Relaxed structures: In(101) on Ta2C(01−12) (anti-CdI2 structure)

The metal film is strained to fit the substrate, and the learned potential PET-MAD placed it. DFT then relaxed the substrate's upper half and the film's two nearest planes, with the rest of the film rigid.

The strained film alone (48 In atoms), relaxed in r2SCAN+rVV10:
48
Lattice="-6.2056 7.2948 0 -9.3085 -7.2948 0 0 0 29.2654" pbc="T T F"
In -3.972 0.413 13.781
In -9.612 -0.256 15.199
In -1.24 0.249 15.204
In -6.682 0.672 15.204
In -13.01 0.498 15.437
In -7.609 3.362 15.442
In -3.736 -2.05 15.511
In -5.317 5.232 15.473
In -8.873 -4.41 15.606
In -6.845 -2.263 15.56
In -11.501 -2.506 15.762
In -3.931 2.299 16.148
In -10.751 2.424 16.334
In -2.862 -0.263 17.921
In -10.83 -4.749 18.032
In -15.235 -0.309 18.023
In -8.795 0.74 18.049
In -8.678 -2.421 18.164
In -5.783 0.762 18.231
In -6.933 -5.36 18.319
In -5.431 -2.407 18.332
In -11.676 -0.956 18.373
In -8.534 3.878 18.351
In -5.174 3.971 18.38
In -10.944 -4.595 20.906
In -7.583 -3.987 20.906
In -13.013 -2.164 20.906
In -9.651 -1.556 20.906
In -6.29 -0.948 20.906
In -2.928 -0.34 20.906
In -15.081 0.268 20.906
In -11.72 0.876 20.906
In -8.358 1.484 20.906
In -4.997 2.092 20.906
In -10.427 3.915 20.906
In -7.066 4.523 20.906
In -9.543 -3.498 23.605
In -6.182 -2.89 23.605
In -11.612 -1.066 23.605
In -8.251 -0.458 23.605
In -4.889 0.15 23.605
In -1.528 0.758 23.605
In -13.681 1.366 23.605
In -10.319 1.973 23.605
In -6.958 2.581 23.605
In -3.596 3.189 23.605
In -9.026 5.013 23.605
In -5.665 5.621 23.605

The substrate's slab alone (25 C and 50 Ta atoms), relaxed in r2SCAN+rVV10:
75
Lattice="-6.2056 7.2948 0 -9.3085 -7.2948 0 0 0 29.2654" pbc="T T F"
Ta -10.859 -1.873 5.5
Ta -7.756 -1.873 5.5
Ta -4.653 -1.872 5.5
Ta -7.756 5.422 5.5
Ta -4.653 5.422 5.5
C -12.41 -3.366 5.597
C -9.307 -3.366 5.597
C -6.204 -3.366 5.597
C -9.307 3.929 5.597
C -6.204 3.929 5.597
Ta -10.858 -4.801 6.101
Ta -7.756 -4.801 6.101
Ta -10.858 2.494 6.101
Ta -7.756 2.494 6.101
Ta -4.653 2.494 6.101
Ta -9.308 -7.133 7.158
Ta -12.411 0.162 7.158
Ta -9.308 0.162 7.158
Ta -6.205 0.162 7.158
Ta -3.102 0.162 7.158
C -13.962 -1.349 7.527
C -10.859 -1.349 7.527
C -7.756 -1.349 7.527
C -4.653 -1.349 7.527
C -7.756 5.945 7.527
Ta -12.411 -2.846 7.847
Ta -9.308 -2.846 7.847
Ta -6.205 -2.846 7.847
Ta -9.308 4.449 7.847
Ta -6.205 4.449 7.847
Ta -10.86 -5.164 8.99
Ta -7.757 -5.164 8.99
Ta -10.86 2.131 8.99
Ta -7.757 2.131 8.99
Ta -4.654 2.131 8.99
C -9.309 -6.671 9.308
C -12.411 0.624 9.308
C -9.309 0.624 9.308
C -6.206 0.624 9.308
C -3.103 0.624 9.308
Ta -13.963 -0.878 9.62
Ta -10.86 -0.878 9.62
Ta -7.757 -0.878 9.62
Ta -4.654 -0.878 9.62
Ta -1.551 -0.878 9.62
Ta -12.411 -3.196 10.766
Ta -9.308 -3.196 10.766
Ta -6.205 -3.196 10.766
Ta -9.308 4.098 10.766
Ta -6.205 4.098 10.766
C -10.86 -4.692 11.085
C -7.757 -4.692 11.085
C -10.86 2.602 11.085
C -7.757 2.602 11.085
C -4.654 2.602 11.085
Ta -9.309 -6.205 11.456
Ta -12.412 1.09 11.456
Ta -9.309 1.09 11.456
Ta -6.206 1.09 11.456
Ta -3.103 1.09 11.456
Ta -13.963 -1.243 12.513
Ta -10.86 -1.243 12.513
Ta -7.757 -1.243 12.513
Ta -4.654 -1.243 12.513
Ta -7.757 6.052 12.513
C -12.411 -2.677 13.014
C -9.309 -2.677 13.014
C -6.206 -2.677 13.014
C -9.309 4.617 13.014
C -6.206 4.617 13.014
Ta -10.86 -4.169 13.111
Ta -7.757 -4.169 13.111
Ta -10.86 3.126 13.111
Ta -7.757 3.126 13.111
Ta -4.654 3.126 13.111

The strained film alone (48 In atoms), relaxed in r2SCAN+rVV10:
48
Lattice="-6.2056 7.2948 0 -9.3085 -7.2948 0 0 0 29.2654" pbc="T T F"
In -9.767 -3.69 15.449
In -6.405 -3.082 15.449
In -11.835 -1.258 15.449
In -8.474 -0.65 15.449
In -5.113 -0.042 15.449
In -1.751 0.566 15.449
In -13.904 1.173 15.449
In -10.542 1.781 15.449
In -7.181 2.389 15.449
In -3.82 2.997 15.449
In -9.25 4.821 15.449
In -5.888 5.429 15.449
In -9.729 -5.607 18.137
In -11.798 -3.176 18.137
In -8.437 -2.568 18.137
In -5.075 -1.96 18.137
In -13.867 -0.744 18.137
In -10.505 -0.136 18.137
In -7.144 0.472 18.137
In -3.782 1.079 18.137
In -12.574 2.295 18.137
In -9.212 2.903 18.137
In -5.851 3.511 18.137
In -7.919 5.942 18.137
In -8.272 -4.49 20.705
In -10.341 -2.059 20.705
In -6.979 -1.451 20.705
In -3.618 -0.843 20.705
In -12.409 0.373 20.705
In -9.048 0.981 20.705
In -5.686 1.589 20.705
In -2.325 2.197 20.705
In -11.116 3.412 20.705
In -7.755 4.02 20.705
In -4.394 4.628 20.705
In -6.462 7.06 20.705
In -10.233 -4 23.404
In -6.871 -3.393 23.404
In -12.301 -1.569 23.404
In -8.94 -0.961 23.404
In -5.579 -0.353 23.404
In -2.217 0.255 23.404
In -14.37 0.863 23.404
In -11.008 1.471 23.404
In -7.647 2.079 23.404
In -4.286 2.686 23.404
In -9.716 4.51 23.404
In -6.354 5.118 23.404
